Relaxed point defects in PbZrSiO5 (C2/c)

Each is one defect in a periodic cell, named by the atoms that it adds and removes. Nearby atoms may have rearranged, and its site needn't be the most stable one. Unless it was free, the lattice is the bulk crystal's, which may come from another functional.

N in place of one O atom (NO49Pb10Si10Zr10, charge -1), loosely relaxed in r2SCAN:
80
Lattice="6.5558 4.6321 -6.8741 7.324 4.6321 6.8423 10.4099 -4.6321 -0.0239" pbc="T T T"
O 13.697 1.965 -6.074
Pb 16.4 1.589 -5.298
Si 12.689 2.915 -5.178
O 9.325 3.864 -5.126
Pb 9.085 1.576 -4.82
O 11.671 1.956 -4.305
N 18.555 1.999 -4.279
O 6.633 3.915 -4.171
O 13.521 3.887 -4.154
Zr 11.974 -0.007 -3.452
Zr 15.403 4.585 -3.495
Zr 8.488 4.717 -3.48
O 10.434 5.347 -2.798
O 6.903 0.72 -2.744
O 13.807 0.714 -2.727
O 12.234 -1.957 -2.57
O 8.742 2.639 -2.56
O 15.67 2.659 -2.625
Pb 18.193 2.982 -2.048
O 11.104 0.731 -1.782
O 14.644 5.342 -1.782
Si 11.222 6.333 -1.753
Si 11.181 -2.926 -1.746
O 4.258 0.705 -1.688
O 18.221 0.676 -1.699
Si 7.694 1.705 -1.69
Si 14.654 1.704 -1.74
Pb 11.158 3.063 -1.704
Pb 14.563 -1.616 -1.563
Pb 7.593 -1.606 -1.521
O 10.158 -1.955 -0.879
O 13.63 2.675 -0.877
O 20.577 2.655 -0.931
O 6.653 2.662 -0.841
O 18.977 5.366 -0.816
O 1.57 0.716 -0.679
O 8.501 0.727 -0.653
O 15.498 0.75 -0.711
O 12.025 5.367 -0.707
Zr 20.805 4.627 -0.063
Zr 3.443 -0.067 -0.002
Zr 10.422 0.021 -0.031
Zr 17.348 0.014 -0.029
Zr 13.932 4.644 -0.03
O 12.323 -0.678 0.605
O 22.659 3.85 0.618
O 5.348 -0.726 0.651
O 8.833 3.904 0.656
O 15.768 3.907 0.689
O 3.713 1.984 0.818
O 10.668 1.977 0.832
O 14.147 6.589 0.838
O 17.632 1.923 0.892
O 20.014 3.919 1.647
Pb 9.682 6.241 1.55
Si 13.081 -1.68 1.682
O 9.623 -0.715 1.659
Pb 13.108 1.645 1.735
Si 9.629 2.932 1.699
Si 16.597 2.918 1.699
O 6.212 3.903 1.731
O 13.082 3.96 1.671
Si 13.102 7.563 1.68
Pb 6.085 1.611 1.771
O 15.527 1.964 2.53
O 8.589 1.967 2.553
O 12.089 6.604 2.566
O 13.955 -0.692 2.678
O 10.436 3.906 2.743
O 17.41 3.877 2.744
Zr 15.815 0.043 3.388
Zr 12.321 4.671 3.402
O 10.732 0.738 4.02
O 17.706 0.746 4.048
O 12.604 2.658 4.197
O 5.682 2.673 4.252
Pb 8.175 3.011 4.983
O 15.102 0.722 5.137
Si 11.562 1.691 5.062
O 10.539 2.68 5.901

N in place of one O atom (NO49Pb10Si10Zr10, charge +1), loosely relaxed in r2SCAN:
80
Lattice="6.5558 4.6321 -6.8741 7.324 4.6321 6.8423 10.4099 -4.6321 -0.0239" pbc="T T T"
O 13.73 1.987 -5.997
Pb 16.143 1.704 -5.208
O 9.07 3.947 -5.151
Si 12.698 2.948 -5.143
O 11.681 1.978 -4.261
O 18.553 1.95 -4.295
O 13.492 3.963 -4.124
O 6.456 3.789 -4.03
Zr 8.34 4.583 -3.47
Zr 11.956 -0.031 -3.416
O 13.882 0.737 -2.854
O 15.737 2.754 -2.866
O 12.183 -2.011 -2.669
O 6.893 0.814 -2.741
O 8.765 2.751 -2.498
O 10.07 5.376 -2.543
Pb 4.612 3.154 -2.057
Si 14.818 1.743 -1.969
Pb 18.266 3.157 -2.022
O 17.403 0.757 -1.861
Pb 11.242 3.035 -1.929
Si 11.177 -2.951 -1.763
O 4.276 0.72 -1.683
O 11.267 0.755 -1.711
Si 7.769 1.708 -1.689
O 14.741 5.319 -1.689
Si 11.105 6.304 -1.655
N 16.027 0.666 -1.267
O 10.172 -1.95 -0.904
O 13.859 2.577 -0.929
O 6.763 2.633 -0.756
O 20.553 2.673 -0.786
O 1.579 0.727 -0.693
O 8.606 0.686 -0.741
O 12.026 5.308 -0.737
O 18.886 5.327 -0.695
Zr 10.486 0.014 -0.016
Zr 3.429 0.06 -0.021
Zr 13.898 4.481 -0.039
Zr 20.817 4.659 -0.014
Zr 7.061 4.631 0.171
O 22.744 3.865 0.563
O 5.258 -0.726 0.741
O 12.31 -0.74 0.722
O 8.926 3.937 0.657
O 15.804 3.897 0.679
O 14.162 6.554 0.811
O 17.625 1.919 0.937
O 10.722 1.954 0.878
O 3.726 1.904 0.988
Pb 6.156 1.58 1.526
Pb 16.658 6.203 1.474
O 16.357 -0.671 1.593
Si 13.09 7.499 1.637
Si 13.089 -1.738 1.748
O 9.596 -0.656 1.652
Si 9.704 2.946 1.71
Si 16.577 2.917 1.734
O 13.178 3.87 1.734
O 20.094 3.945 1.71
Pb 9.657 6.271 1.821
Pb 12.958 1.571 1.97
O 8.601 2.034 2.525
O 12.045 6.517 2.461
O 15.541 1.959 2.602
O 10.524 3.895 2.748
O 17.375 3.92 2.763
O 13.813 -0.798 2.886
Zr 8.813 0.119 3.362
Zr 12.368 4.62 3.444
Zr 15.771 -0.066 3.461
O 10.8 0.75 4.048
O 17.631 0.675 4.111
O 5.557 2.607 4.286
O 12.605 2.669 4.309
Pb 15.207 3.056 4.927
O 14.963 0.729 5.101
Si 11.551 1.717 5.155
Pb 7.911 2.992 5.389
O 10.504 2.659 6.018

N in place of one O atom (NO49Pb10Si10Zr10, charge +3, atomic moments summing to 1.5 μB), loosely relaxed in r2SCAN:
80
Lattice="6.5558 4.6321 -6.8741 7.324 4.6321 6.8423 10.4099 -4.6321 -0.0239" pbc="T T T"
O 13.874 1.921 -6.02
Pb 9.266 1.593 -5.173
Si 12.857 2.912 -5.178
O 9.222 4.112 -5.248
Pb 15.952 1.569 -4.861
O 11.735 2.018 -4.367
O 6.615 3.819 -4.075
O 13.643 3.867 -4.123
Zr 12.007 0.04 -3.502
Zr 8.506 4.503 -3.362
O 13.938 0.805 -2.935
O 6.823 0.727 -2.762
O 10.35 5.41 -2.821
O 12.293 -1.855 -2.627
O 8.755 2.61 -2.639
O 15.753 2.697 -2.586
Pb 14.852 -1.58 -2.052
Pb 11.412 3.059 -1.976
O 4.049 0.668 -1.818
O 11.229 0.795 -1.785
O 18.104 0.758 -1.774
Si 7.676 1.694 -1.758
Si 14.682 1.705 -1.783
Si 11.178 6.344 -1.755
Si 11.235 -2.68 -1.713
O 14.758 5.319 -1.692
Pb 17.867 3.079 -1.311
O 10.047 -1.769 -1.091
O 13.63 2.664 -0.965
O 20.576 2.633 -0.86
O 6.67 2.702 -0.935
O 15.481 0.702 -0.784
O 12.057 5.362 -0.776
O 8.493 0.752 -0.716
O 19.004 5.391 -0.68
O 12.03 -3.266 -0.351
Zr 10.332 0.103 -0.095
Zr 20.884 4.589 -0.094
Zr 3.785 -0.113 -0.004
Zr 13.861 4.527 -0.021
Zr 6.889 4.583 -0.02
O 12.349 -0.665 0.347
Si 12.775 -2.16 0.644
O 5.564 -0.746 0.595
O 22.8 3.935 0.592
O 3.887 1.972 0.655
O 8.719 3.859 0.699
O 15.766 3.875 0.682
O 14.175 6.55 0.815
O 10.681 1.946 0.927
O 17.578 1.911 0.917
O 20.109 3.92 1.625
Pb 9.701 6.214 1.565
O 9.756 -0.735 1.684
O 16.342 -0.633 1.698
Si 9.601 2.933 1.715
O 13.095 3.733 1.684
Si 13.152 7.548 1.652
Si 16.601 2.962 1.753
Pb 12.877 1.485 1.989
Pb 6.066 1.698 2.005
N 12.201 -2.48 2.359
O 12.087 6.563 2.451
O 8.574 1.985 2.607
O 17.466 4.018 2.649
O 10.443 3.933 2.685
O 15.68 2.051 2.759
O 12.397 -1.544 3.168
Zr 12.285 4.621 3.344
Zr 8.958 0.051 3.371
Zr 16.211 0.168 3.535
O 10.824 0.731 4.081
O 5.632 2.727 4.249
O 17.985 0.705 4.26
O 12.57 2.684 4.263
O 14.919 0.625 4.935
Si 11.607 1.679 5.15
Pb 14.966 3.056 5.117
Pb 8.148 2.9 5.446
O 10.578 2.618 6.051

N in place of one O atom (NO49Pb10Si10Zr10, atomic moments summing to 0.8 μB), loosely relaxed in r2SCAN:
80
Lattice="6.5558 4.6321 -6.8741 7.324 4.6321 6.8423 10.4099 -4.6321 -0.0239" pbc="T T T"
O 13.788 1.975 -6.051
Pb 16.498 1.599 -5.477
Si 12.728 2.902 -5.191
O 9.342 3.896 -5.104
Pb 9.144 1.569 -4.911
O 11.696 1.92 -4.347
N 18.552 2.011 -4.291
O 6.631 3.928 -4.119
O 13.485 3.854 -4.086
Zr 15.409 4.558 -3.49
Zr 11.978 -0.064 -3.438
Zr 8.485 4.606 -3.412
O 10.37 5.433 -2.816
O 6.874 0.717 -2.749
O 13.799 0.737 -2.721
O 8.731 2.622 -2.598
O 15.715 2.658 -2.589
O 12.233 -1.968 -2.548
Pb 18.178 3.011 -1.993
Pb 11.422 3.058 -2.027
O 11.112 0.752 -1.785
O 14.633 5.33 -1.794
Si 11.22 6.35 -1.751
Si 11.182 -2.941 -1.736
O 4.227 0.701 -1.698
O 18.22 0.704 -1.682
Si 7.683 1.702 -1.709
Si 14.673 1.702 -1.731
Pb 7.621 -1.596 -1.599
Pb 14.623 -1.617 -1.628
O 10.151 -1.975 -0.859
O 6.655 2.679 -0.867
O 13.642 2.688 -0.883
O 20.623 2.672 -0.875
O 12.013 5.333 -0.752
O 18.973 5.384 -0.784
O 8.489 0.73 -0.669
O 15.491 0.734 -0.7
O 1.549 0.714 -0.637
Zr 3.463 -0.063 0.008
Zr 17.35 0.009 -0.008
Zr 10.394 0.096 -0.036
Zr 13.918 4.683 -0.023
Zr 20.789 4.658 -0.044
O 5.379 -0.743 0.643
O 12.283 -0.682 0.607
O 8.808 3.886 0.684
O 15.747 3.914 0.707
O 22.717 3.994 0.684
O 3.719 1.994 0.797
O 14.123 6.619 0.844
O 10.668 1.947 0.902
O 17.618 1.933 0.887
Pb 9.695 6.226 1.495
Si 13.102 -1.656 1.641
O 9.564 -0.768 1.623
Pb 13.112 1.671 1.698
Si 9.617 2.923 1.718
Si 16.588 2.923 1.709
O 6.177 3.899 1.731
O 20.029 3.901 1.66
O 13.033 3.97 1.651
Si 13.108 7.598 1.71
Pb 6.095 1.618 1.797
O 8.575 1.943 2.565
O 15.527 1.972 2.555
O 12.071 6.63 2.556
O 13.933 -0.72 2.699
O 17.404 3.888 2.75
O 10.398 3.9 2.778
Zr 15.814 0.043 3.405
Zr 12.3 4.669 3.396
O 10.723 0.723 4.05
O 17.703 0.737 4.058
O 12.591 2.66 4.192
O 5.688 2.68 4.255
Pb 8.224 3.011 4.912
O 15.081 0.714 5.142
Si 11.561 1.697 5.072
O 10.54 2.676 5.925

N in place of one O atom (NO49Pb10Si10Zr10, charge +2, atomic moments summing to 0.7 μB), loosely relaxed in r2SCAN:
80
Lattice="6.5558 4.6321 -6.8741 7.324 4.6321 6.8423 10.4099 -4.6321 -0.0239" pbc="T T T"
O 13.73 2 -6.01
Pb 16.181 1.7 -5.229
Si 12.704 2.956 -5.149
O 9.169 3.907 -5.133
O 18.552 1.905 -4.386
O 11.687 1.978 -4.274
O 6.521 3.847 -4.074
O 13.494 3.967 -4.12
Zr 8.367 4.568 -3.522
Zr 11.921 -0.034 -3.436
O 13.873 0.686 -2.876
O 15.698 2.727 -2.918
O 6.903 0.805 -2.726
O 12.236 -2.015 -2.65
O 10.055 5.413 -2.557
O 8.733 2.794 -2.449
Pb 18.458 3.239 -2.113
Si 14.725 1.775 -2.043
Pb 11.214 3.045 -1.952
Pb 4.422 2.984 -1.912
Si 11.196 -2.949 -1.753
O 17.259 0.786 -1.811
O 4.258 0.739 -1.695
O 11.246 0.771 -1.734
Si 7.751 1.72 -1.667
O 14.799 5.307 -1.669
Si 11.114 6.316 -1.671
N 16.01 0.764 -1.238
O 13.81 2.591 -0.972
O 10.201 -1.931 -0.911
O 20.576 2.694 -0.801
O 12.03 5.31 -0.762
O 1.589 0.717 -0.684
O 8.599 0.712 -0.714
O 6.721 2.639 -0.745
O 18.886 5.312 -0.721
Zr 3.441 0.035 -0.021
Zr 10.483 0.037 -0.022
Zr 13.885 4.498 -0.047
Zr 20.851 4.676 0.019
Zr 7.097 4.558 0.215
O 22.712 3.864 0.606
O 5.283 -0.705 0.729
O 12.342 -0.714 0.691
O 8.927 3.914 0.7
O 15.775 3.857 0.689
O 14.135 6.546 0.83
O 3.742 1.919 0.938
O 17.59 1.862 0.941
O 10.731 1.954 0.908
Pb 16.686 6.133 1.424
O 16.324 -0.67 1.596
Pb 6.128 1.56 1.626
Si 13.089 -1.744 1.709
O 9.631 -0.649 1.655
Si 16.561 2.883 1.739
O 13.144 3.881 1.717
O 20.01 3.941 1.672
Si 13.098 7.519 1.671
Si 9.722 2.936 1.759
Pb 9.679 6.275 1.778
Pb 12.96 1.565 1.962
O 15.523 1.947 2.621
O 8.612 2.039 2.582
O 12.053 6.589 2.569
O 10.533 3.913 2.774
O 17.364 3.889 2.764
O 13.765 -0.841 2.919
Zr 8.843 0.103 3.359
Zr 12.399 4.62 3.431
Zr 15.788 -0.04 3.477
O 10.846 0.758 4.01
O 17.641 0.69 4.112
O 5.573 2.605 4.26
O 12.63 2.694 4.32
Pb 15.205 3.067 4.97
O 14.936 0.719 5.095
Si 11.571 1.724 5.136
Pb 7.948 2.977 5.349
O 10.517 2.658 6
